Relaxed structures: amorphous SiO2/HfO2 with an oxide layer of 50% Li and 50% Te

Each slab has the added oxide between SiO2 below and HfO2 above. Learned potentials melted, quenched and relaxed it. DFT then relaxed only its middle, for up to 12 steps.

A slab (Hf24Li4O106Si24Te4), relaxed in r2SCAN:
162
Lattice="10.5 0 0 0 10.5 0 0 0 29" pbc="T T F"
O 0.8 4.905 5.407
O 2.121 7.28 5.391
O 3.674 9.359 5.696
O 4.831 1.484 5.801
O 0.813 2.128 5.753
O 10.127 7.461 5.762
O 3.021 3.514 5.868
Si 0.868 6.426 5.975
O 6.137 9.443 6.032
Si 1.425 3.586 6.156
O 0.05 10.174 6.165
Si 4.831 10.38 6.275
Si 3.241 7.932 6.363
O 5.405 4.219 6.541
O 4.287 6.705 6.548
Si 4.372 2.923 6.556
Si 9.913 8.779 6.716
O 6.742 6.724 6.784
Si 0.687 0.964 6.902
O 8.355 8.876 6.946
Si 6.857 8.357 7.028
Si 5.452 5.758 7.154
O 2.126 0.716 7.645
O 1.055 6.288 7.593
O 1.073 3.748 7.731
O 2.691 8.242 7.88
O 4.603 10.493 7.867
O 10.264 1.556 8.126
O 4.023 2.496 8.1
O 0.096 8.623 8.178
Si 3.498 0.993 8.497
Si 1.317 7.613 8.483
O 6.269 8.581 8.514
O 5.309 5.519 8.761
Si 0.381 2.865 8.885
O 9.611 3.576 9.643
O 3.233 5.924 9.943
O 1.538 2.699 9.962
O 3.248 0.707 10.071
O 1.152 7.231 10.051
Si 6.579 8.384 10.102
Si 4.821 5.981 10.241
O 8.145 1.638 10.587
O 5.304 7.528 10.595
O 7.918 7.559 10.607
O 6.798 9.839 10.798
Si 9.049 2.9 11.008
Si 2.097 6.309 11
Si 1.36 3.285 11.467
Si 7.586 0.49 11.608
Si 2.618 0.806 11.565
O 1.459 4.88 11.564
O 5.119 5.141 11.554
O 1.188 0.06 11.788
O 10.393 2.74 11.935
O 10.083 8.431 11.917
O 8.109 3.773 12.008
Si 8.785 7.486 11.983
O 2.5 2.364 12.165
Li 6.274 4.091 12.306
O 9.352 5.994 12.286
O 2.706 7.086 12.266
O 8.943 0.111 12.401
O 3.792 0.217 12.538
O 6.526 1.19 12.615
Si 10.392 9.878 12.607
Li 4.316 6.213 13.027
Si 8.673 4.808 13.155
O 7.865 7.826 13.322
Te 4.889 1.277 13.707
O 7.207 5.333 13.707
O 0.252 9.728 14.141
Te 1.773 7.138 14.207
O 9.673 4.29 14.269
Si 7.177 6.827 14.426
O 2.809 8.736 14.612
O 5.264 10.251 14.646
Li 1.88 10.463 14.569
O 3.174 6.031 14.692
O 5.675 7.315 14.758
O 2.965 1.567 14.851
O 1.208 4.049 15.392
Te 2.94 3.386 15.483
O 8.412 2.802 15.623
Si 10.007 3.402 15.677
Hf 4.52 8.66 15.652
Li 10.151 8.816 15.677
O 7.993 6.605 15.791
O 0.821 7.195 16.021
O 0.215 1.95 16.11
O 5.623 2.029 16.369
Te 7.55 1.63 16.954
O 9.889 4.452 17.133
O 2.883 2.637 17.23
O 3.483 7.852 17.193
O 5.374 9.747 17.262
O 10.056 9.691 17.346
O 5.773 4.878 17.554
Hf 7.714 5.745 17.584
O 2.576 10.494 17.602
Hf 0.616 0.879 17.731
O 2.606 5.266 17.736
Hf 0.714 6.149 17.665
Hf 4.415 1.079 17.797
O 7.695 3.377 17.912
Hf 4.419 6.298 18.138
O 6.4 7.242 18.1
O 9.282 6.917 18.26
O 9.255 1.597 18.433
O 6.363 1.49 18.685
O 1.144 7.645 18.927
Hf 2.684 8.963 19.023
O 0.961 2.435 19.058
Hf 5.994 3.505 19.142
Hf 9.594 3.465 19.089
Hf 2.539 3.698 19.091
Hf 9.743 8.762 19.058
Hf 5.992 8.974 19.08
O 4.192 2.472 19.278
O 0.713 4.882 19.522
O 7.879 9.55 19.459
O 4.336 4.919 19.648
O 7.854 4.888 19.603
O 4.301 7.702 19.562
O 0.842 10.108 19.588
O 4.347 10.256 19.57
O 2.584 3.706 21.224
O 6.081 3.707 21.225
O 9.583 3.702 21.227
O 2.583 8.954 21.239
O 6.082 8.955 21.24
O 9.582 8.951 21.238
O 2.584 0.98 21.427
O 6.086 0.98 21.429
O 9.584 0.975 21.432
O 2.583 6.232 21.424
O 6.088 6.232 21.429
O 9.585 6.23 21.425
Hf 0.834 5.117 21.709
Hf 4.334 5.12 21.709
Hf 7.836 5.118 21.713
Hf 0.835 10.365 21.723
Hf 4.334 10.367 21.723
Hf 7.833 10.365 21.725
Hf 2.585 2.456 22.809
Hf 6.085 2.455 22.81
Hf 9.585 2.451 22.811
Hf 2.584 7.699 22.819
Hf 6.086 7.701 22.82
Hf 9.586 7.698 22.819
O 0.835 1.307 23.241
O 4.335 1.309 23.24
O 7.835 1.306 23.245
O 0.837 3.746 23.18
O 4.331 3.748 23.18
O 7.83 3.744 23.182
O 0.834 6.552 23.24
O 4.334 6.553 23.239
O 7.84 6.551 23.243
O 0.835 8.993 23.195
O 4.333 8.993 23.195
O 7.83 8.992 23.196

A slab (Hf24Li4O106Si24Te4), relaxed in r2SCAN:
162
Lattice="10.5 0 0 0 10.5 0 0 0 29" pbc="T T F"
O 8.537 1.519 5.382
O 7.627 9.33 5.418
O 7.318 6.586 5.484
O 9.685 7.836 5.614
O 0.241 3.421 5.725
O 8.149 4.062 5.657
O 1.026 5.926 5.888
Si 9.214 2.897 6.041
O 5.529 4.662 6.029
Si 8.112 7.9 6.048
Si 7.677 0.293 6.113
Si 7.079 5.138 6.219
O 2.837 4.144 6.276
O 6.146 0.677 6.546
Si 1.261 4.443 6.526
Si 0.442 7.311 6.467
O 1.574 8.473 6.733
Si 4.309 4.074 6.955
O 4.557 2.524 7.267
O 8.451 0.153 7.531
O 9.367 2.627 7.639
O 7.882 7.853 7.669
O 7.405 5.312 7.81
Si 5.653 1.527 7.866
O 10.353 6.924 7.918
O 3.285 7.091 8.03
O 0.984 4.418 8.146
Si 2.449 8.462 8.116
Si 8.473 1.536 8.399
O 4.376 4.827 8.389
O 7.002 2.208 8.469
O 3.362 9.729 8.464
Si 7.291 6.694 8.659
O 5.745 7.101 8.807
Si 4.351 6.326 8.965
O 4.808 0.998 9.154
O 1.22 0.319 9.423
Si 2.938 0.595 9.367
O 2.596 2.345 9.354
Si 0.074 7.668 9.36
Si 1.491 3.596 9.516
O 1.593 8.134 9.456
O 9.709 9.023 9.468
O 9.157 1.071 9.749
Si 10.286 10.438 10.046
O 7.864 6.456 10.148
O 0.124 3.166 10.286
O 4.002 6.423 10.535
O 2.214 4.621 10.565
Li 5.589 0.039 10.701
Li 4.205 2.929 10.671
O 10.322 6.729 10.663
O 3.356 10.496 10.818
Si 8.954 6.213 11.318
Si 3.214 5.454 11.562
O 7.19 0.011 11.688
O 10.159 10.308 11.674
Si 9.983 3.281 11.769
O 9.147 4.694 11.853
O 8.828 2.22 12.186
O 4.285 4.408 12.176
Si 3.396 0.527 12.317
O 4.26 1.892 12.264
Te 8.629 0.373 12.729
O 8.459 6.959 12.719
O 1.897 0.797 12.808
O 0.703 3.216 12.823
O 2.549 6.267 12.804
O 4.18 9.765 12.994
Si 1.333 2.001 13.742
Hf 4.327 3.248 13.853
Te 8.162 5.872 14.295
Si 3.052 6.5 14.362
O 4.294 7.558 14.423
O 2.628 2.564 14.498
O 5.118 1.171 14.609
O 0.158 1.404 14.626
O 9.969 5.963 14.804
Te 4.654 9.446 14.794
O 3.624 5.062 14.913
O 5.991 3.532 15.008
O 7.93 1.508 15.185
O 1.896 7.11 15.334
O 7.647 7.323 15.431
O 2.983 9.952 15.431
O 9.136 3.859 15.922
Te 6.261 1.904 15.96
O 1.312 4.312 16.051
Si 10.349 4.887 16.072
Hf 9.712 1.849 16.334
Hf 3.115 4.598 17.044
Si 8.082 7.707 16.993
O 9.399 0.123 17.12
O 3.882 2.486 17.091
Hf 1.167 7.545 17.119
O 9.631 8.143 17.083
Hf 2.745 0.439 17.236
O 1.119 1.744 17.221
O 10.278 5.777 17.44
O 4.911 5.371 17.547
O 7.296 8.929 17.678
O 4.613 10.127 17.661
O 1.619 9.327 17.907
O 2.33 6.271 18.01
O 7.734 6.443 17.978
O 6.291 2.6 18.399
O 9.388 2.556 18.355
Hf 9.373 9.737 18.79
O 2.543 3.738 18.884
Hf 0.918 2.425 19.146
Hf 4.323 2.477 19.093
Hf 6.015 5.774 19.086
Hf 5.943 9.626 19.077
O 2.654 1.143 19.199
Hf 9.344 5.767 19.258
O 7.756 0.3 19.41
Hf 7.78 2.444 19.55
O 7.762 4.556 19.62
O 5.446 7.693 19.661
O 9.9 7.695 19.709
O 0.027 0.592 19.804
Li 2.151 5.438 19.779
Li 1.898 9.973 19.798
O 5.138 0.774 19.912
O 4.969 4.249 19.911
O 0.062 4.288 19.858
O 6.504 2.457 21.437
O 6.502 5.961 21.439
O 6.502 9.468 21.435
O 1.257 2.452 21.458
O 1.255 5.957 21.46
O 1.256 9.459 21.459
O 3.975 2.459 21.641
O 9.229 2.454 21.645
O 3.973 5.961 21.637
O 9.23 5.957 21.648
O 3.973 9.46 21.639
O 9.229 9.456 21.643
Hf 5.092 0.71 21.92
Hf 10.347 0.706 21.94
Hf 5.091 4.21 21.921
Hf 10.344 4.205 21.942
Hf 5.09 7.712 21.918
Hf 10.345 7.708 21.942
Hf 2.511 2.456 23.039
Hf 7.752 2.455 23.026
Hf 2.511 5.958 23.04
Hf 7.752 5.958 23.027
Hf 2.511 9.458 23.04
Hf 7.752 9.459 23.024
O 1.216 0.71 23.417
O 6.46 0.714 23.396
O 1.214 4.207 23.416
O 6.459 4.212 23.394
O 1.216 7.709 23.417
O 6.46 7.717 23.389
O 3.66 0.707 23.457
O 8.902 0.705 23.459
O 3.659 4.21 23.455
O 8.898 4.205 23.458
O 3.66 7.708 23.456
O 8.9 7.708 23.46

A slab (Hf24Li4O106Si24Te4), relaxed in r2SCAN:
162
Lattice="10.5 0 0 0 10.5 0 0 0 29" pbc="T T F"
O 0.289 7.352 5.353
O 8.168 8.371 5.352
O 7.539 0.433 5.512
O 5.524 9.154 5.483
O 8.546 5.795 5.561
O 2.95 8.216 5.558
O 7.878 3.098 5.887
Si 9.219 7.242 5.886
Si 7.068 9.426 5.953
O 3.415 0.221 6.214
Si 4.06 9.236 6.213
O 9.895 1.526 6.28
O 10.325 4.081 6.258
Si 1.636 7.568 6.28
Si 8.265 1.59 6.389
O 1.94 2.366 6.407
Si 8.732 4.411 6.38
Si 0.412 2.685 6.823
O 2.099 6.208 7.053
Si 2.875 1.327 7.258
O 9.375 7.399 7.504
O 1.203 8.597 7.47
O 7.112 9.356 7.585
O 4.313 8.902 7.764
O 4.19 2.051 7.904
O 8.316 4.594 7.924
O 7.849 1.303 7.967
O 9.588 9.929 8.217
Si 10.303 8.498 8.267
O 1.874 0.763 8.448
O 0.317 2.795 8.452
O 5.764 4.244 8.453
O 3.12 4.274 8.478
Si 2.657 5.803 8.527
Si 8.041 10.284 8.553
Si 4.426 3.384 8.806
O 3.954 6.67 8.983
Si 7.217 4.579 9.053
Si 4.285 8.229 9.227
Si 0.879 1.628 9.435
O 1.515 5.889 9.736
O 7.379 5.99 9.83
O 0.055 8.142 9.789
O 5.694 8.335 9.96
O 7.609 3.396 10.051
O 7.702 9.973 10.079
O 3.098 8.776 10.168
O 10.28 0.794 10.331
O 4.521 2.955 10.384
Si 0.608 6.922 10.659
O 1.323 2.435 10.86
Si 6.739 9.013 10.992
O 9.778 6.179 11.199
Si 8.136 6.296 11.236
Li 1.958 4.129 11.349
Si 7.839 3.43 11.634
Si 10.496 1.721 11.696
O 7.639 7.781 11.653
O 1.519 7.527 11.845
Si 2.739 8.636 11.768
O 9.289 2.777 11.853
Si 4.981 2.845 11.972
O 6.027 9.965 12.04
O 6.585 2.63 12.238
O 7.792 4.989 12.177
O 2.551 10.133 12.312
O 4.689 4.368 12.531
O 4.236 1.663 12.734
O 3.976 8.186 12.711
O 0.389 1.103 13.096
Li 2.298 1.3 13.2
O 2.078 4.29 13.209
Hf 4.457 10.14 13.276
Te 3.568 5.123 13.9
O 8.938 2.315 14.408
Te 9.427 4.379 14.712
O 5.739 9.512 14.721
Te 9.612 0.657 14.919
O 3.301 0.355 14.987
O 5.988 6.606 14.966
O 4.123 4.007 15.311
Si 5.698 8.116 15.517
O 9.121 6.116 15.566
O 0.293 3.701 15.783
O 7.796 4.053 15.784
O 0.771 0.596 15.896
Li 5.79 0.38 16.175
Si 2.381 0.742 16.229
Hf 7.317 6.009 16.409
O 4.352 8.104 16.415
O 7.051 8.148 16.484
O 8.685 1.006 16.623
O 2.562 2.273 16.752
O 5.871 2.13 16.878
Hf 4.315 3.365 17.212
Hf 7.782 2.592 17.35
O 5.898 4.812 17.649
O 2.719 10.358 17.625
Hf 0.878 3.623 17.693
O 5.864 10.057 17.939
O 2.759 4.436 18.029
O 0.585 5.646 17.983
O 9.305 3.77 18.185
O 9.31 9.16 18.226
Hf 4.13 8.786 18.261
O 7.969 6.611 18.356
Hf 7.413 8.688 18.447
Te 0.567 8.564 18.503
O 2.731 7.57 18.905
O 0.951 2.045 19.007
O 5.642 7.606 19.034
O 4.181 2.022 19.088
O 7.439 1.973 19.209
Hf 9.477 5.517 19.4
Hf 2.456 0.948 19.53
Hf 5.948 5.692 19.523
Hf 2.22 5.754 19.489
Hf 5.874 0.837 19.565
O 0.144 7.273 19.805
O 1.001 9.857 19.846
O 4.148 4.998 20.028
O 4.094 10.011 19.99
Li 9.356 1.82 20.057
O 0.663 4.516 20.11
O 7.622 4.753 20.088
O 7.312 9.831 20.065
O 2.363 0.656 21.673
O 5.859 0.653 21.671
O 9.363 0.651 21.671
O 2.355 5.904 21.667
O 5.862 5.902 21.669
O 9.364 5.901 21.669
O 2.361 3.378 21.862
O 5.862 3.376 21.863
O 9.362 3.373 21.858
O 2.362 8.63 21.864
O 5.862 8.626 21.861
O 9.362 8.626 21.86
Hf 0.611 4.495 22.151
Hf 4.112 4.494 22.151
Hf 7.613 4.493 22.151
Hf 0.613 9.746 22.154
Hf 4.113 9.747 22.155
Hf 7.612 9.744 22.154
Hf 2.361 1.91 23.256
Hf 5.861 1.908 23.254
Hf 9.362 1.909 23.253
Hf 2.36 7.158 23.252
Hf 5.861 7.159 23.251
Hf 9.362 7.158 23.252
O 0.612 0.618 23.627
O 4.112 0.619 23.628
O 7.611 0.617 23.623
O 0.611 5.867 23.625
O 4.108 5.869 23.618
O 7.613 5.867 23.621
O 0.61 3.06 23.68
O 4.111 3.06 23.68
O 7.613 3.059 23.681
O 0.611 8.309 23.681
O 4.112 8.309 23.681
O 7.611 8.308 23.68

A slab (Hf24Li4O106Si24Te4), relaxed in r2SCAN:
162
Lattice="10.5 0 0 0 10.5 0 0 0 29" pbc="T T F"
O 8.62 4.161 5.306
O 5.714 4.137 5.499
O 0.747 5.16 5.464
O 2.702 7.331 5.592
O 5.277 7.773 5.778
O 3.892 2.138 5.926
O 7.341 6.293 5.915
Si 7.195 4.681 5.977
Si 10.064 4.243 6.126
O 3.81 9.864 6.104
O 3.202 4.806 6.215
Si 2.022 5.938 6.181
Si 4.367 3.67 6.349
Si 3.845 8.242 6.346
O 0.061 2.708 6.475
Si 6.628 7.547 6.632
O 7.486 8.92 6.564
O 9.301 0.423 6.745
Si 3.911 0.792 6.884
Si 8.727 9.537 7.396
O 7.202 4.192 7.515
O 9.757 8.275 7.478
Si 9.943 1.676 7.599
O 9.688 4.899 7.577
O 1.394 6.51 7.564
O 2.667 0.768 7.895
O 5.21 1.019 7.88
O 4.679 3.568 7.938
O 3.847 7.892 7.95
O 6.277 7.185 8.199
Si 0.535 7.675 8.284
Si 8.517 4.153 8.434
O 1.433 8.998 8.528
O 8.979 2.593 8.551
O 0.371 0.977 8.731
O 8.257 10.079 8.846
Si 1.675 0.043 8.932
Si 5.148 2.332 8.867
Si 4.896 7.31 9.057
O 0.044 6.946 9.639
O 4.367 5.92 9.719
O 6.451 2.663 9.797
O 8.513 5.068 9.798
O 3.909 2.159 9.942
O 8.229 7.761 10.326
O 5.044 8.34 10.329
Si 8.389 9.382 10.292
O 2.185 10.471 10.43
Si 9.232 6.447 10.473
O 9.816 9.845 10.945
O 7.232 10.068 11.187
Si 4.478 5.379 11.254
Si 6.411 3.126 11.372
O 5.965 4.712 11.432
Si 3.741 2.546 11.507
O 3.412 4.17 11.595
Si 4.731 8.277 11.933
O 9.595 6.08 11.975
Si 2.407 10.442 12.005
O 5.217 2.342 12.126
O 7.776 2.907 12.194
O 4.345 6.702 12.214
O 2.773 1.523 12.326
Li 9.335 4.279 12.293
O 3.577 9.357 12.326
Si 9.967 10.296 12.511
Si 7.195 9.791 12.786
O 1.058 10.026 12.823
O 9.658 1.344 12.858
O 6.017 8.646 12.916
O 8.748 9.397 13.23
O 6.791 0.679 13.491
Li 0.128 6.78 13.509
Te 8.098 2.035 14.026
O 8.823 4.125 14.155
Te 7.11 4.97 14.313
O 6.418 3.194 14.636
O 1.41 7.472 14.695
Li 1.742 9.201 15.424
O 0.56 0.363 15.734
Te 1.427 2.025 15.695
Si 1.627 6.45 15.9
Te 5.386 8.634 15.927
O 3.762 9.566 15.86
O 6.742 9.911 15.937
O 0.413 5.356 15.984
O 7.063 5.663 15.974
O 3.128 5.796 16.054
O 3.17 1.618 16.225
Li 5.018 2.556 16.238
O 1.411 7.164 17.41
O 0.869 2.187 17.479
O 5.386 1.269 17.682
O 8.679 1.4 17.67
O 5.23 3.997 17.675
O 8.748 4.148 17.817
O 5.371 6.609 17.766
O 8.723 6.668 17.795
O 5.282 9.168 17.807
Hf 3.627 0.118 17.876
O 8.832 9.407 17.852
O 1.755 9.803 17.872
Hf 3.678 5.367 17.959
Hf 10.405 5.453 17.985
Hf 7.119 0.153 18.067
Hf 10.392 0.241 18.058
O 1.82 4.516 18.088
Hf 7.096 5.447 18.102
O 3.315 1.676 19.129
Hf 1.709 8.149 19.23
Hf 5.246 2.719 19.282
Hf 8.751 2.755 19.291
Hf 1.687 2.953 19.332
O 3.398 6.892 19.331
Hf 8.806 8.002 19.328
Hf 5.254 7.882 19.416
O 0.081 6.887 19.525
O 7.012 1.609 19.557
O 10.491 1.576 19.587
O 7.034 6.85 19.637
O 6.94 4.134 19.719
O 0.019 9.415 19.746
O 3.597 9.437 19.688
O 6.977 9.4 19.721
O 3.624 4.115 19.777
O 10.435 4.146 19.751
O 1.753 3.01 21.42
O 5.251 3.015 21.418
O 8.76 3.01 21.42
O 1.756 8.259 21.428
O 5.255 8.264 21.426
O 8.764 8.258 21.429
O 1.752 0.287 21.623
O 5.253 0.289 21.617
O 8.756 0.285 21.622
O 1.754 5.537 21.621
O 5.256 5.542 21.613
O 8.757 5.538 21.618
Hf 0.006 4.425 21.906
Hf 3.505 4.427 21.902
Hf 7.005 4.428 21.901
Hf 0.005 9.673 21.914
Hf 3.502 9.675 21.91
Hf 7.004 9.676 21.91
Hf 1.753 1.764 23.008
Hf 5.253 1.765 23.002
Hf 8.754 1.762 23.006
Hf 1.756 7.01 23.012
Hf 5.257 7.011 23.008
Hf 8.758 7.009 23.011
O 0.002 0.617 23.436
O 3.504 0.619 23.433
O 7.002 0.618 23.43
O 0.003 3.058 23.382
O 3.502 3.06 23.377
O 7.002 3.058 23.372
O 0.005 5.863 23.434
O 3.509 5.864 23.43
O 7.006 5.865 23.429
O 0.009 8.305 23.391
O 3.504 8.307 23.384
O 7.007 8.307 23.382

A slab (Hf24Li4O106Si24Te4), relaxed in r2SCAN:
162
Lattice="10.5 0 0 0 10.5 0 0 0 29" pbc="T T F"
O 6.755 5.609 5.444
O 3.919 6.022 5.435
O 9.316 6.219 5.452
O 10.026 8.776 5.451
O 8.464 3.611 5.619
O 1.366 6.71 5.617
O 8.96 0.891 5.833
Si 8.218 5.173 6.018
Si 10.4 7.28 6.019
O 2.693 2.35 6.131
Si 5.292 5.45 6.118
O 5.055 3.831 6.185
O 0.951 0.298 6.299
Si 9.948 10.167 6.301
Si 8.991 2.382 6.538
Si 2.692 6.386 6.469
O 4.995 1.237 6.826
Si 4.161 2.634 6.803
O 0.071 2.704 6.81
Si 1.38 1.749 6.897
O 3.12 7.67 7.363
O 5.299 9.043 7.437
O 5.401 6.365 7.485
O 2.547 5.173 7.562
O 8.339 5.241 7.637
O 10.437 7.407 7.65
O 9.418 9.768 7.799
O 8.08 2.36 7.892
Si 5.199 0.071 7.952
Si 4.609 7.704 8.02
O 3.86 3.095 8.325
O 1.715 1.569 8.46
Si 9.597 8.398 8.649
O 6.625 0.3 8.66
O 1.625 9.424 8.705
O 3.906 0.121 8.93
Si 3.162 4.442 8.89
O 8.208 7.57 8.918
Si 8.342 5.941 9.078
Si 2.293 0.225 9.19
Si 7.515 1.542 9.155
Li 1.53 7.851 9.364
O 4.369 5.158 9.719
O 4.442 7.701 9.659
O 7.111 5.335 9.928
O 9.696 5.526 9.893
O 2.015 4.289 10.041
O 8.792 1.183 10.087
O 6.516 2.412 10.128
O 10.291 8.414 10.115
Si 4.381 6.451 10.691
O 2.063 0.629 10.761
O 9.27 3.374 11.403
Si 9.663 4.911 11.387
Si 6.871 5.398 11.516
O 2.976 6.267 11.533
Si 9.028 1.752 11.579
Si 2.139 4.834 11.575
Si 6.286 2.484 11.725
O 5.668 6.492 11.71
O 8.482 9.741 11.871
O 0.615 5.151 12.095
O 8.378 5.697 12.147
Te 9.769 8.516 12.149
Si 1.32 0.513 12.159
O 4.837 1.921 12.175
O 6.313 4.047 12.177
O 10.392 1.297 12.291
O 7.593 1.754 12.436
O 2.891 3.758 12.524
O 0.966 9.465 12.542
Si 3.544 2.352 13.079
O 2.388 1.219 13.177
O 9.316 8.715 14.218
Te 6.454 8.79 14.33
O 4.125 2.53 14.581
O 4.593 8.675 14.553
Te 8.448 4.864 15.111
O 9.871 6.071 15.386
O 6.654 10.408 15.38
O 9.405 3.32 15.52
O 6.87 7.395 15.535
Te 7.989 1.428 15.611
O 6.772 2.859 15.558
Hf 10.477 8.101 15.627
O 1.847 7.266 15.71
O 1.142 9.749 15.846
Li 1.135 5.431 15.88
Si 3.6 1.941 16.001
Hf 3.154 8.842 16.007
O 3.494 0.344 16.065
O 2.256 2.812 16.317
O 7.68 5.092 16.864
O 4.673 2.247 17.273
O 4.651 8.029 17.274
O 7.526 1.411 17.479
Hf 6.476 6.936 17.537
O 9.996 8.617 17.525
O 10.228 1.528 17.594
Hf 6.441 3.452 17.629
O 5.24 5.098 17.61
O 0.386 4.936 17.738
Hf 0.881 10.3 17.8
Hf 1.149 3.069 17.959
O 7.213 8.682 17.969
O 2.425 9.033 18.052
Li 6.545 10.326 18.313
Li 1.181 6.855 18.376
O 2.148 1.197 18.59
O 7.983 3.448 18.967
O 7.979 6.558 18.954
O 2.772 3.579 19.071
Hf 9.39 5.122 19.149
Hf 3.953 8.372 19.149
Hf 8.934 1.55 19.21
Hf 3.951 1.693 19.181
Hf 4.013 5.139 19.225
O 2.81 6.66 19.158
Hf 8.814 8.561 19.21
O 4.839 10.349 19.455
O 5.332 3.253 19.583
O 5.343 6.858 19.613
O 10.438 10.221 19.611
O 7.929 10.413 19.62
O 10.434 3.217 19.686
O 10.378 6.845 19.702
O 4.057 1.559 21.292
O 9.307 1.564 21.29
O 4.061 5.06 21.293
O 9.311 5.065 21.291
O 4.063 8.565 21.295
O 9.314 8.557 21.293
O 1.332 1.558 21.486
O 6.582 1.56 21.489
O 1.336 5.06 21.488
O 6.586 5.061 21.486
O 1.341 8.559 21.486
O 6.588 8.558 21.488
Hf 0.218 3.31 21.773
Hf 5.468 3.31 21.776
Hf 0.22 6.81 21.776
Hf 5.472 6.809 21.777
Hf 0.221 10.307 21.773
Hf 5.469 10.308 21.777
Hf 2.803 1.558 22.875
Hf 8.053 1.56 22.874
Hf 2.804 5.057 22.876
Hf 8.055 5.06 22.876
Hf 2.807 8.558 22.878
Hf 8.057 8.558 22.876
O 4.095 3.309 23.245
O 9.345 3.312 23.242
O 4.098 6.807 23.246
O 9.349 6.809 23.248
O 4.098 10.31 23.25
O 9.347 10.311 23.241
O 1.654 3.307 23.302
O 6.905 3.311 23.303
O 1.657 6.809 23.306
O 6.908 6.809 23.305
O 1.656 10.307 23.302
O 6.907 10.308 23.303

A slab (Hf24Li4O106Si24Te4), relaxed in r2SCAN:
162
Lattice="10.5 0 0 0 10.5 0 0 0 29" pbc="T T F"
O 10.09 9.16 5.342
O 9.346 1.275 5.426
O 10.116 6.56 5.412
O 9.196 4.045 5.558
O 2.081 8.043 5.652
Si 0.441 7.893 5.924
O 7.469 5.895 6.092
Si 9.2 10.285 6.118
Si 9.087 5.543 6.203
O 4.703 9.292 6.242
O 7.614 9.796 6.215
Si 9.341 2.633 6.347
O 5.853 1.203 6.409
O 4.55 5.86 6.399
Si 3.198 8.731 6.724
Si 6.062 10.117 6.754
O 5.995 3.833 6.87
Si 6.083 5.442 6.866
O 0.166 2.857 7.249
O 8.076 2.392 7.327
O 2.293 9.936 7.318
Si 6.465 2.39 7.352
O 10.027 10.475 7.523
Si 3.392 6.002 7.6
O 0.282 7.858 7.565
O 1.754 5.787 7.667
O 9.614 5.577 7.78
O 3.493 7.612 7.877
Si 1.002 10.329 8.218
O 6.267 6.156 8.309
Si 0.398 6.431 8.376
O 6.15 9.936 8.37
O 3.85 4.76 8.57
O 1.461 1.271 8.799
Si 0.568 2.601 8.791
O 6.029 2.026 8.869
O 1.476 3.831 9.397
O 7.536 4.079 9.435
Si 7.162 5.69 9.587
O 0.6 9.475 9.595
Li 8.261 1.446 9.651
Si 3.007 4.186 9.873
O 0.625 6.441 9.903
Si 5.957 9.836 9.942
O 9.913 2.573 10.038
O 3.578 2.677 10.007
O 8.466 6.554 10.034
Si 4.964 1.927 10.129
O 4.754 0.354 10.348
O 5.676 8.343 10.47
O 7.359 10.427 10.535
Si 9.855 6.365 10.903
Si 6.876 3.815 10.972
O 6.34 5.357 10.971
O 3.24 5.186 11.129
Si 0.297 9.195 11.201
O 5.766 2.718 11.275
Si 9.713 3.311 11.597
O 10.038 4.926 11.591
O 10.127 7.728 11.676
O 9.553 10.1 11.72
O 8.111 3.351 11.84
O 1.759 9.381 11.831
Si 5.606 8.203 12.127
Si 7.946 10.158 12.104
Si 3.719 5.904 12.601
O 5.178 6.724 12.59
O 7.101 8.767 12.553
O 4.389 9.166 12.573
O 10.261 2.521 12.874
O 2.709 7.174 12.886
Si 2.816 8.827 12.95
O 7.628 0.874 13.013
O 3.806 4.717 13.656
O 0.453 8.432 14.046
O 2.657 9.724 14.284
Te 8.838 2.162 14.448
Te 9.594 7.189 14.602
O 0.109 5.751 14.923
O 9.284 0.493 15.063
Te 1.022 9.521 15.616
Te 4.193 4.574 15.759
O 9.773 3.015 15.879
O 5.596 3.336 15.87
Li 0.785 4.238 15.863
O 2.664 3.508 16.001
Li 3.861 9.509 15.953
O 2.322 8.306 16.236
O 9.729 8.301 16.165
Li 8.117 0.098 16.488
O 7.735 1.602 17.616
O 0.82 1.677 17.816
O 4.227 1.735 17.836
O 4.403 9.47 17.799
O 7.767 4.115 17.873
O 0.727 4.198 17.857
O 4.273 4.28 17.864
O 7.709 6.925 17.875
O 4.298 6.974 17.93
O 7.701 9.423 17.879
O 0.702 9.469 17.901
Hf 6.042 2.857 18.023
Hf 9.517 2.875 18.013
O 0.738 6.966 18.039
Hf 2.48 2.851 18.139
Hf 2.499 8.027 18.296
Hf 9.471 8.043 18.306
Hf 6.022 8.079 18.363
Hf 0.755 0.331 19.398
Hf 4.269 0.313 19.354
Hf 7.755 0.298 19.388
Hf 7.75 5.438 19.391
Hf 0.728 5.466 19.424
O 6.043 1.393 19.535
O 9.474 1.401 19.504
Hf 4.275 5.528 19.459
O 2.516 1.373 19.639
O 2.525 6.571 19.723
O 9.449 6.587 19.711
O 2.516 4.062 19.815
O 5.986 4.069 19.782
O 9.508 4.068 19.808
O 6.025 6.629 19.76
O 2.538 9.359 19.821
O 6.01 9.362 19.892
O 9.48 9.361 19.859
O 0.747 5.23 21.523
O 4.263 5.227 21.525
O 7.751 5.232 21.526
O 0.752 10.482 21.526
O 4.263 10.477 21.53
O 7.763 10.482 21.527
O 0.752 2.706 21.716
O 4.255 2.701 21.714
O 7.753 2.705 21.718
O 0.758 7.957 21.712
O 4.26 7.954 21.718
O 7.759 7.955 21.723
Hf 2.504 3.82 22.004
Hf 6.004 3.824 22.009
Hf 9.501 3.824 22.007
Hf 2.508 9.072 22.009
Hf 6.011 9.072 22.012
Hf 9.508 9.076 22.01
Hf 0.753 1.239 23.108
Hf 4.256 1.239 23.109
Hf 7.755 1.239 23.109
Hf 0.754 6.49 23.103
Hf 4.257 6.486 23.106
Hf 7.757 6.487 23.11
O 2.504 2.389 23.534
O 6.001 2.39 23.538
O 9.503 2.391 23.536
O 2.505 5.197 23.468
O 6.006 5.197 23.482
O 9.502 5.198 23.478
O 2.505 7.637 23.534
O 6.005 7.639 23.54
O 9.511 7.64 23.536
O 2.505 10.448 23.477
O 6.012 10.449 23.481
O 9.508 10.448 23.483
